Relaxed structures from a DFT study of interstitial Cu at the prismatic stacking fault on (11-20) in ZnO (P63mc)

They can include metastable forms and reference structures, such as a clean host or a free molecule. Learned potentials proposed many of the starting structures, and made any amorphous part.

A guest at one site (CuO120Zn120, charge +1), relaxed in r2SCAN:
241
Lattice="10.4233 0 0 0 11.2085 0 -2.6058 0 24.4823" pbc="T T T"
O 3.153 0.9 0.674
Zn 5.159 0.896 0.742
O 8.355 0.929 0.736
O 0.487 4.684 0.727
Zn 2.491 4.684 0.747
O 3.203 6.512 0.706
Zn 0.009 6.602 0.712
Zn 5.177 6.575 0.734
O 8.456 6.638 0.709
Zn 2.561 10.219 0.714
O 0.583 10.26 0.703
O 5.786 10.261 0.697
Zn 7.764 10.253 0.716
Zn 10.322 0.885 0.784
O 5.981 4.775 0.829
Zn 8.008 4.779 0.893
O 0.612 1.847 2.324
Zn 2.591 1.856 2.32
O 5.781 1.87 2.316
O 3.206 3.735 2.305
Zn 5.185 3.748 2.318
O 0.625 7.48 2.342
Zn 2.599 7.464 2.345
O 5.816 7.495 2.34
Zn -0.025 9.337 2.348
O 3.209 9.333 2.329
O 8.423 9.365 2.333
Zn 7.755 1.865 2.365
Zn 0.01 3.709 2.385
O 8.458 3.701 2.404
Zn 7.789 7.508 2.36
Zn 5.182 9.352 2.35
O 3.214 0.935 3.932
O 5.819 4.662 3.943
O 3.232 6.532 3.944
O 8.434 6.535 3.937
O 0.613 10.275 3.945
O 5.824 10.286 3.945
Zn -0.018 0.928 3.967
Zn 5.188 0.939 3.967
O 8.429 0.94 3.952
O 0.636 4.671 3.96
Zn 2.613 4.666 3.959
Zn 7.791 4.675 3.999
Zn -0.009 6.532 3.957
Zn 5.207 6.535 3.959
Zn 2.587 10.275 3.955
Zn 7.801 10.285 3.967
O 0.623 1.866 5.562
Zn 2.599 1.868 5.567
O 5.839 1.868 5.561
Zn 7.815 1.874 5.583
Zn 0 3.733 5.583
O 3.233 3.731 5.562
Zn 5.207 3.731 5.576
O 8.447 3.737 5.582
O 0.626 7.468 5.559
Zn 2.603 7.474 5.567
O 5.842 7.471 5.559
Zn 7.818 7.476 5.572
Zn -0.003 9.333 5.572
O 3.231 9.34 5.554
Zn 5.208 9.335 5.568
O 8.443 9.341 5.56
Zn 0.003 0.92 7.182
O 3.24 0.937 7.169
Zn 5.214 0.92 7.179
O 8.453 0.936 7.179
O 0.638 4.665 7.182
Zn 2.611 4.681 7.179
O 5.846 4.666 7.175
Zn 7.82 4.685 7.196
Zn 0.006 6.527 7.181
O 3.241 6.543 7.171
Zn 5.215 6.529 7.178
O 8.454 6.545 7.174
O 0.635 10.266 7.173
Zn 2.609 10.282 7.176
O 5.846 10.267 7.171
Zn 7.82 10.283 7.18
O 0.652 1.859 8.784
Zn 2.626 1.875 8.801
O 5.862 1.86 8.781
Zn 7.836 1.876 8.807
Zn 0.02 3.723 8.809
O 3.257 3.74 8.782
Zn 5.23 3.724 8.804
O 8.47 3.74 8.791
O 0.652 7.465 8.784
Zn 2.625 7.481 8.802
O 5.863 7.465 8.781
Zn 7.837 7.483 8.805
Zn 0.02 9.329 8.804
O 3.256 9.346 8.781
Zn 5.23 9.33 8.802
O 8.469 9.347 8.783
Zn 0.042 0.966 10.385
O 3.284 0.99 10.386
Zn 5.252 0.965 10.382
O 8.497 0.99 10.39
O 0.679 4.612 10.391
Zn 2.647 4.635 10.382
O 5.89 4.613 10.385
Zn 7.859 4.636 10.387
Zn 0.042 6.571 10.385
O 3.284 6.595 10.387
Zn 5.253 6.573 10.382
O 8.496 6.596 10.388
O 0.678 10.214 10.39
Zn 2.647 10.238 10.382
O 5.89 10.214 10.386
Zn 7.859 10.239 10.384
O 5.89 0.99 12.247
O 3.284 4.611 12.249
Zn 5.252 4.636 12.25
O 5.89 6.596 12.249
O 3.284 10.215 12.249
O 0.678 0.99 12.252
Zn 2.647 0.966 12.254
Zn 7.859 0.966 12.256
Zn 0.043 4.636 12.257
O 8.497 4.613 12.251
O 0.679 6.596 12.252
Zn 2.647 6.572 12.254
Zn 7.859 6.573 12.255
Zn 0.041 10.238 12.257
Zn 5.253 10.239 12.253
O 8.496 10.214 12.251
Zn 0.02 1.875 13.838
Zn 5.23 1.876 13.83
Zn 2.625 3.724 13.832
O 5.864 3.74 13.847
Zn 7.838 3.724 13.832
Zn 0.02 7.481 13.837
Zn 5.231 7.483 13.833
Zn 2.625 9.329 13.834
Zn 7.837 9.33 13.836
O 3.256 1.859 13.855
O 8.469 1.859 13.856
O 0.651 3.741 13.857
O 3.257 7.465 13.855
O 8.469 7.466 13.856
O 0.651 9.346 13.858
O 5.863 9.347 13.854
Zn 5.214 4.685 15.442
O 0.634 0.937 15.47
Zn 2.608 0.92 15.457
O 5.847 0.936 15.459
Zn 7.821 0.92 15.457
Zn 0.005 4.681 15.459
O 3.241 4.666 15.461
O 8.455 4.666 15.458
O 0.636 6.544 15.468
Zn 2.609 6.529 15.459
O 5.848 6.545 15.463
Zn 7.823 6.527 15.458
Zn 0.004 10.282 15.463
O 3.24 10.267 15.466
Zn 5.214 10.283 15.457
O 8.453 10.267 15.466
Zn -0.007 1.868 17.071
O 3.233 1.867 17.076
Zn 5.209 1.874 17.055
O 8.441 1.866 17.077
O 0.627 3.731 17.077
Zn 2.602 3.731 17.061
O 5.841 3.737 17.055
Zn 7.818 3.733 17.056
Zn -0.003 7.474 17.071
O 3.237 7.471 17.078
Zn 5.213 7.476 17.066
O 8.443 7.468 17.079
O 0.625 9.34 17.084
Zn 2.602 9.335 17.069
O 5.838 9.341 17.078
Zn 7.814 9.333 17.067
Zn 5.185 4.675 18.638
O 0.609 0.935 18.706
Zn 2.582 0.939 18.671
O 5.823 0.94 18.686
Zn 7.8 0.928 18.671
O -1.97 4.671 18.679
Zn 0.007 4.666 18.679
O 3.214 4.662 18.695
O 0.626 6.532 18.694
Zn 2.602 6.535 18.679
O 5.829 6.535 18.701
Zn 7.808 6.532 18.682
Zn -0.018 10.275 18.684
O 3.219 10.286 18.693
Zn 5.195 10.285 18.671
O 8.43 10.275 18.694
O 5.852 3.701 20.234
O -1.994 1.847 20.314
Zn -0.015 1.856 20.318
O 3.176 1.87 20.322
Zn 5.149 1.865 20.273
O 0.6 3.735 20.334
Zn 2.58 3.748 20.319
Zn 7.828 3.709 20.253
O -1.981 7.48 20.296
Zn -0.007 7.464 20.293
O 3.211 7.495 20.297
Zn 5.183 7.508 20.278
O 0.603 9.333 20.31
Zn 7.793 9.337 20.291
Zn 2.576 9.352 20.287
O 5.817 9.365 20.305
Zn 5.402 4.779 21.744
O 3.375 4.775 21.808
Zn 2.554 0.897 21.896
O 5.749 0.929 21.902
Zn 7.716 0.885 21.854
O -2.118 4.684 21.912
Zn -0.114 4.684 21.892
O 0.597 6.512 21.932
Zn 2.572 6.575 21.904
O 5.851 6.638 21.929
Zn 7.826 6.602 21.926
Zn -0.045 10.219 21.924
O -2.023 10.26 21.935
O 3.181 10.262 21.941
Zn 5.158 10.253 21.922
O 0.548 0.9 21.964
Zn -0.371 1.632 23.56
O -2.281 1.822 23.56
Zn 5.314 1.823 23.56
O 3.259 1.864 23.56
Cu 1.7 2.836 23.562
O 0.106 3.67 23.561
O 5.675 3.807 23.56
Zn 7.783 3.765 23.56
Zn 3.596 4.089 23.56
Zn -0.006 7.449 23.56
O -1.981 7.489 23.56
O 3.194 7.454 23.56
Zn 5.172 7.498 23.56
O 0.59 9.321 23.56
Zn 2.563 9.328 23.56
Zn 7.771 9.345 23.56
O 5.793 9.368 23.56

A guest at one site (CuO120Zn120, charge +1), relaxed in r2SCAN:
241
Lattice="10.4233 0 0 0 11.2085 0 -2.6058 0 24.4823" pbc="T T T"
Zn 0.023 0.938 0.691
O 3.258 0.937 0.695
Zn 5.235 0.938 0.691
O 8.469 0.936 0.691
O 0.652 4.678 0.686
Zn 2.629 4.676 0.685
O 5.862 4.677 0.686
Zn 7.839 4.676 0.675
Zn 0.023 6.543 0.687
O 3.257 6.542 0.693
Zn 5.234 6.544 0.689
O 8.468 6.542 0.69
O 0.651 10.28 0.69
Zn 2.629 10.279 0.688
O 5.863 10.28 0.692
Zn 7.84 10.278 0.685
O 0.649 1.876 2.309
Zn 2.626 1.875 2.303
O 5.859 1.876 2.312
Zn 7.837 1.875 2.298
Zn 0.021 3.743 2.295
O 3.253 3.742 2.306
Zn 5.23 3.742 2.296
O 8.467 3.741 2.293
O 0.647 7.482 2.305
Zn 2.625 7.481 2.301
O 5.859 7.481 2.309
Zn 7.836 7.482 2.296
Zn 0.02 9.348 2.301
O 3.254 9.347 2.311
Zn 5.231 9.348 2.304
O 8.465 9.348 2.31
Zn 0.015 0.942 3.915
O 3.249 0.944 3.93
Zn 5.226 0.943 3.921
O 8.46 0.943 3.924
O 0.643 4.683 3.915
Zn 2.62 4.683 3.909
O 5.852 4.682 3.918
Zn 7.829 4.687 3.886
Zn 0.014 6.548 3.913
O 3.247 6.55 3.928
Zn 5.224 6.549 3.918
O 8.459 6.553 3.926
O 0.642 10.285 3.924
Zn 2.62 10.286 3.916
O 5.854 10.284 3.929
Zn 7.831 10.286 3.913
O 0.635 1.879 5.542
Zn 2.613 1.884 5.533
Zn 7.825 1.887 5.519
Zn 0.012 3.746 5.518
Zn 5.213 3.745 5.52
O 3.239 3.751 5.539
O 8.457 3.751 5.508
O 0.634 7.484 5.541
Zn 2.612 7.488 5.531
O 5.845 7.483 5.548
Zn 7.82 7.499 5.521
Zn 5.216 9.35 5.533
Zn 0.009 9.35 5.529
O 3.24 9.355 5.546
O 8.454 9.362 5.549
O 5.848 1.879 5.552
Zn 0.007 0.938 7.14
Zn 5.204 0.935 7.147
O 0.626 4.682 7.145
Zn 2.6 4.698 7.133
O 5.836 4.682 7.148
Zn 7.808 4.723 7.065
Zn -0.004 6.544 7.138
Zn 2.605 10.298 7.143
Zn 7.81 10.307 7.136
O 3.232 0.954 7.164
O 8.45 0.959 7.158
Zn 5.206 6.549 7.153
O 3.232 6.562 7.166
O 8.44 6.585 7.167
O 0.628 10.282 7.158
O 5.839 10.281 7.165
Zn 7.801 1.91 8.724
Zn 5.191 3.728 8.743
O 8.448 3.784 8.69
O 0.629 1.872 8.772
Zn 2.612 1.883 8.783
O 5.841 1.863 8.791
Zn 0.008 3.744 8.757
O 3.225 3.753 8.759
O 0.614 7.484 8.77
Zn 2.594 7.499 8.771
O 5.847 7.487 8.785
Zn 7.817 7.55 8.76
Zn 0.007 9.354 8.771
O 3.233 9.364 8.774
Zn 5.206 9.355 8.779
O 8.448 9.416 8.797
Zn 7.724 4.827 10.148
O 5.81 4.651 10.342
Zn 0.097 0.976 10.382
O 3.248 0.999 10.394
Zn 5.22 0.977 10.392
O 0.657 4.627 10.359
Zn 2.634 4.649 10.356
Zn 0.038 6.58 10.364
O 3.225 6.624 10.386
Zn 5.181 6.615 10.374
O 8.467 6.637 10.383
O 0.634 10.229 10.385
Zn 2.614 10.244 10.37
O 5.865 10.228 10.392
Zn 7.816 10.232 10.406
O 8.492 1.15 10.455
Cu 8.56 2.804 11.315
O 8.492 4.457 12.175
Zn 0.097 4.631 12.248
O 3.248 4.608 12.236
Zn 5.22 4.63 12.237
O 0.634 6.587 12.245
O 5.865 6.587 12.238
Zn 7.816 6.583 12.223
O 3.225 10.192 12.244
O 8.467 10.179 12.246
O 0.657 0.98 12.271
Zn 2.634 0.958 12.273
O 5.81 0.956 12.287
Zn 2.614 6.572 12.26
Zn 0.038 10.235 12.266
Zn 5.181 10.201 12.255
Zn 7.724 0.78 12.481
Zn 2.612 3.724 13.847
O 5.841 3.744 13.839
O 8.449 7.399 13.832
Zn 5.206 7.461 13.85
O 5.847 9.329 13.845
O 8.448 1.824 13.939
Zn 0.008 1.863 13.873
O 3.225 1.854 13.871
Zn 5.191 1.88 13.886
O 0.629 3.735 13.858
Zn 7.801 3.697 13.905
Zn 0.007 7.461 13.859
O 3.233 7.452 13.856
O 0.614 9.332 13.86
Zn 2.594 9.316 13.858
Zn 7.817 9.265 13.87
O 0.626 0.925 15.485
Zn 2.6 0.909 15.497
O 5.836 0.925 15.481
O 8.45 4.648 15.471
Zn 0.007 4.669 15.49
O 3.232 4.653 15.466
Zn 5.204 4.672 15.482
O 0.628 6.534 15.472
Zn 2.605 6.518 15.487
O 5.839 6.534 15.465
Zn 7.81 6.508 15.493
O 8.44 10.23 15.462
Zn -0.004 10.271 15.492
O 3.232 10.253 15.464
Zn 5.206 10.266 15.477
Zn 7.808 0.884 15.564
Zn 0.012 1.861 17.112
O 3.239 1.856 17.091
Zn 5.213 1.862 17.109
O 8.457 1.857 17.121
O 0.635 3.729 17.089
Zn 2.613 3.723 17.098
O 5.848 3.728 17.077
Zn 7.825 3.72 17.11
Zn 0.009 7.465 17.102
O 3.24 7.461 17.084
Zn 5.216 7.466 17.096
O 8.454 7.453 17.08
O 0.634 9.332 17.089
Zn 2.612 9.328 17.099
O 5.845 9.333 17.081
Zn 7.821 9.316 17.108
O 0.643 0.924 18.715
Zn 2.62 0.924 18.721
O 5.852 0.925 18.711
Zn 7.829 0.92 18.743
O -1.963 4.664 18.705
Zn 0.015 4.665 18.716
O 3.249 4.663 18.7
Zn 5.226 4.664 18.708
O 0.643 6.531 18.706
Zn 2.62 6.53 18.715
O 5.854 6.531 18.7
Zn 7.831 6.529 18.716
O -1.964 10.263 18.703
Zn 0.015 10.267 18.717
O 3.247 10.266 18.702
Zn 5.224 10.266 18.711
O -1.956 1.867 20.335
Zn 0.021 1.864 20.336
O 3.253 1.865 20.325
Zn 5.229 1.865 20.333
O 0.649 3.731 20.323
Zn 2.626 3.732 20.327
O 5.86 3.731 20.316
Zn 7.837 3.732 20.331
O -1.958 7.468 20.319
Zn 0.02 7.468 20.329
O 3.253 7.468 20.319
Zn 5.231 7.467 20.325
O 0.647 9.334 20.325
Zn 2.625 9.335 20.329
O 5.859 9.334 20.32
Zn 7.836 9.333 20.332
O 0.652 0.93 21.946
Zn 2.629 0.932 21.947
O 5.862 0.93 21.942
O -1.954 4.672 21.937
Zn 0.023 4.669 21.942
O 3.257 4.671 21.935
Zn 5.234 4.669 21.935
O 0.651 6.536 21.941
Zn 2.629 6.537 21.943
O 5.863 6.536 21.937
Zn 7.84 6.537 21.943
O -1.955 10.273 21.938
Zn 0.023 10.272 21.944
O 3.257 10.273 21.938
Zn 5.234 10.271 21.94
Zn 7.839 0.931 21.953
O 5.864 3.735 23.549
O -1.953 1.872 23.561
Zn 0.025 1.87 23.56
O 3.258 1.871 23.558
Zn 5.235 1.869 23.556
O 0.653 3.736 23.556
Zn 2.63 3.738 23.554
Zn 7.842 3.738 23.555
O -1.953 7.476 23.554
Zn 0.024 7.474 23.556
O 3.258 7.475 23.555
Zn 5.235 7.474 23.552
O 0.652 9.34 23.559
Zn 2.63 9.342 23.558
O 5.864 9.34 23.556
Zn 7.841 9.341 23.558

A guest at one site (CuO120Zn120, charge +1), relaxed in r2SCAN:
241
Lattice="10.4233 0 0 0 11.2085 0 -2.6058 0 24.4823" pbc="T T T"
Zn 10.285 0.77 0.694
O 3.212 0.937 0.694
Zn 5.205 0.927 0.694
O 8.365 0.925 0.694
Cu 1.173 2.802 0.694
O 0.599 4.711 0.694
O 5.796 4.678 0.694
Zn 7.773 4.689 0.694
Zn 2.688 4.756 0.694
O 8.421 6.544 0.694
Zn -0.032 6.591 0.694
O 3.235 6.598 0.694
Zn 5.22 6.569 0.694
O 0.617 10.218 0.694
Zn 7.763 10.236 0.694
Zn 2.599 10.267 0.694
O 5.798 10.263 0.694
O 5.796 1.863 2.321
Zn 7.773 1.86 2.333
O 3.215 3.745 2.319
Zn 5.207 3.742 2.326
O 8.369 3.745 2.323
O 0.614 7.461 2.325
Zn 2.591 7.491 2.334
O 5.828 7.476 2.323
Zn 7.803 7.475 2.327
Zn -0.017 9.322 2.343
Zn 5.19 9.34 2.329
O 8.432 9.344 2.312
O 3.213 9.356 2.322
O 0.599 1.84 2.351
Zn 2.689 1.831 2.392
Zn -0.135 3.813 2.461
O 8.429 0.938 3.933
O 5.806 4.673 3.942
O 3.219 6.546 3.935
Zn 5.195 6.548 3.946
O 8.436 6.54 3.935
O 0.618 10.264 3.941
O 5.835 10.265 3.937
Zn 7.81 10.269 3.944
Zn -0.024 0.907 3.994
O 3.241 0.916 3.983
Zn 5.225 0.921 3.968
O 0.624 4.688 3.98
Zn 2.605 4.679 3.955
Zn 7.77 4.691 3.975
Zn -0.012 6.561 3.967
Zn 2.595 10.259 3.962
O 0.625 1.867 5.566
Zn 2.602 1.875 5.594
O 5.842 1.869 5.563
Zn 7.816 1.875 5.571
Zn -0.005 3.731 5.604
O 3.225 3.739 5.559
Zn 5.201 3.731 5.575
O 8.444 3.742 5.552
O 0.631 7.475 5.568
Zn 2.608 7.474 5.574
O 5.84 7.468 5.555
Zn 7.815 7.48 5.567
Zn -0.001 9.336 5.58
O 3.237 9.338 5.564
Zn 5.214 9.334 5.569
O 8.447 9.345 5.553
Zn 0.006 0.921 7.194
O 3.245 0.939 7.184
Zn 5.219 0.922 7.185
O 8.456 0.942 7.169
O 0.639 4.668 7.188
Zn 2.614 4.684 7.187
O 5.848 4.663 7.171
Zn 7.821 4.684 7.182
Zn 0.005 6.53 7.188
O 3.246 6.544 7.174
Zn 5.22 6.528 7.179
O 8.455 6.546 7.168
O 0.641 10.271 7.175
Zn 2.616 10.284 7.185
O 5.851 10.268 7.17
Zn 7.824 10.286 7.177
O 0.657 1.863 8.788
Zn 2.631 1.879 8.816
O 5.868 1.861 8.784
Zn 7.841 1.878 8.806
Zn 0.023 3.727 8.818
O 3.263 3.744 8.785
Zn 5.237 3.727 8.808
O 8.472 3.744 8.78
O 0.658 7.467 8.786
Zn 2.632 7.482 8.808
O 5.869 7.465 8.781
Zn 7.843 7.484 8.804
Zn 0.025 9.331 8.809
O 3.264 9.347 8.786
Zn 5.238 9.331 8.806
O 8.474 9.349 8.779
Zn 0.049 0.968 10.39
O 3.293 0.991 10.393
Zn 5.262 0.968 10.388
O 8.504 0.992 10.386
O 0.688 4.615 10.394
Zn 2.657 4.637 10.389
O 5.898 4.614 10.389
Zn 7.866 4.638 10.385
Zn 0.05 6.575 10.39
O 3.292 6.597 10.39
Zn 5.261 6.575 10.387
O 8.504 6.598 10.386
O 0.687 10.217 10.39
Zn 2.656 10.239 10.39
O 5.898 10.216 10.389
Zn 7.867 10.24 10.385
O 8.506 4.613 12.248
O 8.506 10.216 12.249
O 0.689 0.992 12.252
Zn 2.658 0.966 12.263
O 5.901 0.992 12.252
Zn 7.869 0.967 12.257
Zn 0.052 4.64 12.263
O 3.295 4.613 12.253
Zn 5.264 4.639 12.26
O 0.689 6.599 12.253
Zn 2.658 6.573 12.261
O 5.9 6.599 12.251
Zn 7.869 6.573 12.257
Zn 0.052 10.24 12.26
O 3.295 10.215 12.253
Zn 5.264 10.241 12.26
Zn 0.032 1.88 13.838
Zn 5.244 1.879 13.84
Zn 2.639 3.726 13.841
Zn 7.849 3.727 13.835
Zn 0.032 7.484 13.841
Zn 5.244 7.483 13.841
Zn 2.639 9.33 13.842
Zn 7.85 9.331 13.838
O 3.27 1.861 13.859
O 8.481 1.862 13.854
O 0.664 3.744 13.858
O 5.875 3.744 13.857
O 3.27 7.465 13.859
O 8.481 7.466 13.855
O 0.665 9.348 13.857
O 5.876 9.348 13.859
O 0.651 0.939 15.463
Zn 2.625 0.922 15.465
O 5.862 0.94 15.468
Zn 7.836 0.923 15.459
Zn 0.02 4.683 15.464
O 3.256 4.665 15.468
Zn 5.23 4.683 15.465
O 8.469 4.667 15.46
O 0.651 6.545 15.467
Zn 2.625 6.528 15.467
O 5.862 6.545 15.469
Zn 7.836 6.529 15.462
Zn 0.019 10.286 15.464
O 3.257 10.268 15.469
Zn 5.231 10.285 15.467
O 8.468 10.27 15.465
Zn 0.015 1.873 17.065
O 3.25 1.867 17.081
Zn 5.225 1.872 17.073
O 8.461 1.869 17.075
O 0.644 3.738 17.079
Zn 2.621 3.732 17.073
O 5.854 3.738 17.082
Zn 7.83 3.733 17.06
Zn 0.016 7.477 17.073
O 3.25 7.471 17.084
Zn 5.227 7.478 17.075
O 8.462 7.473 17.077
O 0.645 9.341 17.079
Zn 2.622 9.336 17.075
O 5.856 9.343 17.085
Zn 7.832 9.338 17.07
O 0.637 0.932 18.687
Zn 2.614 0.931 18.683
O 5.848 0.935 18.7
Zn 7.823 0.931 18.672
O -1.969 4.675 18.681
Zn 0.008 4.674 18.681
O 3.241 4.669 18.699
Zn 5.216 4.674 18.684
O 0.638 6.537 18.697
Zn 2.615 6.537 18.689
O 5.847 6.539 18.702
Zn 7.823 6.54 18.679
O -1.968 10.278 18.694
Zn 0.01 10.275 18.683
O 3.243 10.275 18.701
Zn 5.218 10.277 18.69
O -1.982 1.87 20.305
Zn -0.005 1.872 20.277
O 3.235 1.872 20.309
Zn 5.21 1.872 20.299
O 0.619 3.736 20.313
Zn 2.595 3.734 20.296
O 5.837 3.74 20.319
Zn 7.812 3.735 20.266
O -1.975 7.478 20.303
Zn 0.002 7.471 20.298
O 3.233 7.47 20.317
Zn 5.209 7.477 20.303
O 0.63 9.335 20.308
Zn 2.607 9.337 20.302
O 5.84 9.342 20.318
Zn 7.815 9.339 20.29
O 0.635 0.914 21.888
Zn 2.619 0.922 21.903
O 5.823 0.937 21.937
Zn 7.793 0.908 21.875
O -1.982 4.689 21.89
Zn -0.001 4.678 21.915
O 3.2 4.674 21.929
Zn 5.164 4.69 21.895
O 0.613 6.545 21.936
Zn 2.589 6.549 21.924
O 5.83 6.539 21.935
Zn 7.805 6.562 21.903
O -1.988 10.266 21.929
Zn -0.011 10.258 21.909
O 3.229 10.266 21.934
Zn 5.203 10.268 21.926
Zn 7.683 3.813 23.409
O -2.007 1.84 23.519
Zn 0.083 1.83 23.479
O 3.19 1.863 23.55
Zn 5.167 1.86 23.537
Zn 2.601 3.743 23.545
O 5.763 3.744 23.547
O -1.992 7.461 23.545
Zn -0.015 7.49 23.536
O 3.222 7.477 23.548
Zn 5.197 7.474 23.543
Zn 2.584 9.341 23.541
Zn 7.801 9.322 23.527
O 0.607 9.356 23.549
O 0.609 3.744 23.552
O 5.826 9.344 23.558

A guest at one site (CuO120Zn120, charge +1), relaxed in r2SCAN:
241
Lattice="10.4233 0 0 0 11.2085 0 -2.6058 0 24.4823" pbc="T T T"
Zn -0.017 0.916 0.724
O 3.213 0.95 0.704
Zn 5.189 0.934 0.711
O 8.432 0.938 0.694
O 0.599 4.643 0.732
O 5.796 4.665 0.703
Zn 7.772 4.662 0.715
O 3.214 6.546 0.7
Zn 5.206 6.545 0.708
O 8.368 6.546 0.704
O 0.613 10.263 0.707
Zn 2.591 10.293 0.716
O 5.827 10.279 0.704
Zn 7.802 10.277 0.709
Zn 2.689 4.632 0.774
Zn 10.289 6.615 0.842
O 0.617 1.859 2.323
Zn 2.595 1.852 2.343
O 5.834 1.86 2.319
Zn 7.809 1.862 2.326
Zn 5.224 3.724 2.35
O 8.429 3.739 2.315
Zn 2.605 7.481 2.337
O 5.805 7.476 2.324
O 3.218 9.347 2.316
O 8.436 9.342 2.316
Zn -0.013 9.364 2.348
Zn 5.195 9.351 2.328
Zn -0.025 3.71 2.376
O 3.24 3.717 2.365
O 0.623 7.491 2.362
Zn 7.77 7.492 2.356
O 3.236 0.93 3.945
O 8.446 0.937 3.933
O 0.624 4.672 3.947
O 5.841 4.674 3.944
O 3.224 6.539 3.94
O 8.443 6.543 3.932
O 0.63 10.279 3.949
O 5.839 10.272 3.935
Zn 7.814 10.28 3.948
Zn -0.002 0.932 3.961
Zn 5.213 0.93 3.95
Zn 2.601 4.675 3.976
Zn 7.815 4.675 3.953
Zn -0.006 6.536 3.985
Zn 5.2 6.535 3.956
Zn 2.607 10.274 3.955
O 0.638 1.869 5.558
Zn 2.616 1.87 5.57
O 5.848 1.866 5.553
Zn 7.824 1.873 5.562
Zn 0.006 3.731 5.579
O 3.243 3.737 5.567
Zn 5.22 3.731 5.57
O 8.454 3.74 5.552
O 0.637 7.475 5.571
Zn 2.614 7.479 5.572
O 5.846 7.47 5.554
Zn 7.822 7.478 5.567
Zn 0.005 9.339 5.573
O 3.244 9.341 5.557
Zn 5.22 9.337 5.564
O 8.452 9.343 5.55
Zn 0.014 0.924 7.177
O 3.252 0.939 7.173
Zn 5.226 0.923 7.174
O 8.463 0.942 7.166
O 0.645 4.667 7.175
Zn 2.62 4.682 7.185
O 5.856 4.665 7.172
Zn 7.83 4.682 7.174
Zn 0.011 6.528 7.187
O 3.251 6.544 7.173
Zn 5.225 6.527 7.176
O 8.461 6.545 7.167
O 0.646 10.271 7.173
Zn 2.62 10.286 7.176
O 5.857 10.268 7.168
Zn 7.831 10.287 7.172
O 0.661 1.862 8.781
Zn 2.636 1.877 8.803
O 5.873 1.86 8.779
Zn 7.847 1.878 8.798
Zn 0.028 3.725 8.804
O 3.267 3.742 8.785
Zn 5.241 3.726 8.802
O 8.478 3.743 8.777
O 0.662 7.468 8.785
Zn 2.636 7.484 8.803
O 5.872 7.466 8.78
Zn 7.846 7.484 8.799
Zn 0.029 9.333 8.802
O 3.267 9.349 8.781
Zn 5.241 9.332 8.8
O 8.478 9.349 8.776
Zn 0.051 0.968 10.381
O 3.294 0.992 10.388
Zn 5.263 0.968 10.381
O 8.505 0.993 10.383
O 0.688 4.614 10.386
Zn 2.657 4.637 10.384
O 5.9 4.613 10.386
Zn 7.868 4.637 10.378
Zn 0.051 6.574 10.384
O 3.294 6.597 10.387
Zn 5.262 6.573 10.381
O 8.505 6.597 10.382
O 0.688 10.217 10.387
Zn 2.658 10.241 10.382
O 5.9 10.217 10.386
Zn 7.868 10.242 10.378
O 0.688 0.993 12.248
O 5.9 0.993 12.249
O 3.294 4.613 12.25
O 8.505 4.613 12.245
O 0.689 6.596 12.249
O 5.899 6.598 12.249
Zn 7.868 6.574 12.248
O 3.294 10.216 12.249
O 8.506 10.218 12.245
Zn 2.657 0.968 12.255
Zn 7.869 0.969 12.251
Zn 0.051 4.636 12.252
Zn 5.263 4.637 12.254
Zn 2.657 6.573 12.255
Zn 0.051 10.241 12.254
Zn 5.263 10.241 12.254
Zn 0.029 1.877 13.833
Zn 5.241 1.878 13.835
Zn 2.636 3.725 13.833
Zn 7.846 3.726 13.828
Zn 0.03 7.484 13.832
Zn 5.24 7.484 13.833
O 8.479 7.468 13.847
Zn 2.636 9.332 13.835
Zn 7.846 9.333 13.83
O 3.267 1.86 13.856
O 8.478 1.862 13.852
O 0.661 3.742 13.85
O 5.872 3.744 13.855
O 3.267 7.466 13.855
O 0.661 9.349 13.854
O 5.872 9.349 13.856
Zn 7.829 6.528 15.446
O 0.646 0.939 15.462
Zn 2.62 0.923 15.461
O 5.857 0.942 15.467
Zn 7.831 0.924 15.456
Zn 0.014 4.683 15.45
O 3.251 4.665 15.463
Zn 5.224 4.682 15.459
O 8.462 4.667 15.457
O 0.645 6.544 15.462
Zn 2.62 6.527 15.458
O 5.855 6.545 15.465
Zn 0.014 10.286 15.459
O 3.251 10.268 15.467
Zn 5.225 10.287 15.461
O 8.463 10.271 15.46
Zn 0.01 1.87 17.065
O 3.242 1.866 17.081
Zn 5.218 1.873 17.071
O 8.456 1.869 17.075
O 0.637 3.737 17.067
Zn 2.614 3.731 17.064
O 5.848 3.74 17.081
Zn 7.823 3.731 17.054
Zn 0.008 7.479 17.062
O 3.24 7.47 17.08
Zn 5.216 7.478 17.066
O 8.454 7.475 17.062
O 0.638 9.341 17.077
Zn 2.615 9.337 17.07
O 5.846 9.343 17.083
Zn 7.822 9.34 17.06
Zn 7.811 6.536 18.648
O 0.63 0.93 18.689
Zn 2.607 0.93 18.684
O 5.84 0.937 18.7
Zn 7.815 0.932 18.672
O -1.982 4.672 18.687
Zn -0.005 4.675 18.659
O 3.235 4.674 18.69
Zn 5.21 4.675 18.681
O 0.618 6.539 18.695
Zn 2.595 6.535 18.678
O 5.837 6.543 18.701
O -1.976 10.279 18.684
Zn 0.001 10.274 18.679
O 3.233 10.272 18.699
Zn 5.208 10.28 18.685
O -1.989 1.859 20.31
Zn -0.011 1.852 20.291
O 3.229 1.86 20.315
Zn 5.203 1.862 20.307
O 0.634 3.717 20.269
Zn 2.618 3.724 20.284
O 5.823 3.739 20.318
Zn 7.793 3.71 20.257
O -1.982 7.491 20.272
Zn -0.001 7.481 20.297
O 3.199 7.476 20.31
Zn 5.164 7.492 20.277
O 0.612 9.347 20.318
O 5.83 9.342 20.317
Zn 2.589 9.351 20.306
Zn 7.805 9.364 20.285
Zn 7.683 6.615 21.791
O 0.607 0.95 21.93
Zn 2.584 0.934 21.923
O 5.826 0.938 21.94
Zn 7.8 0.916 21.909
O -2.007 4.643 21.901
Zn 0.083 4.632 21.86
O 3.19 4.665 21.931
Zn 5.166 4.662 21.919
O 0.608 6.546 21.934
Zn 2.6 6.545 21.926
O 5.763 6.546 21.929
O -1.993 10.263 21.927
Zn -0.015 10.293 21.918
O 3.221 10.279 21.93
Zn 5.196 10.277 21.925
O -1.99 1.813 23.558
Zn 5.157 1.83 23.558
Zn -0.008 1.861 23.558
O 3.192 1.857 23.558
Zn 7.679 3.573 23.558
O 0.606 3.74 23.558
Zn 2.598 3.729 23.558
O 5.759 3.728 23.558
Cu -1.43 5.604 23.558
O -2.007 7.513 23.558
O 3.19 7.48 23.558
Zn 5.166 7.491 23.558
Zn 0.082 7.559 23.558
O 5.814 9.346 23.558
O 0.629 9.4 23.558
Zn 2.614 9.371 23.558
Zn 7.785 9.393 23.558
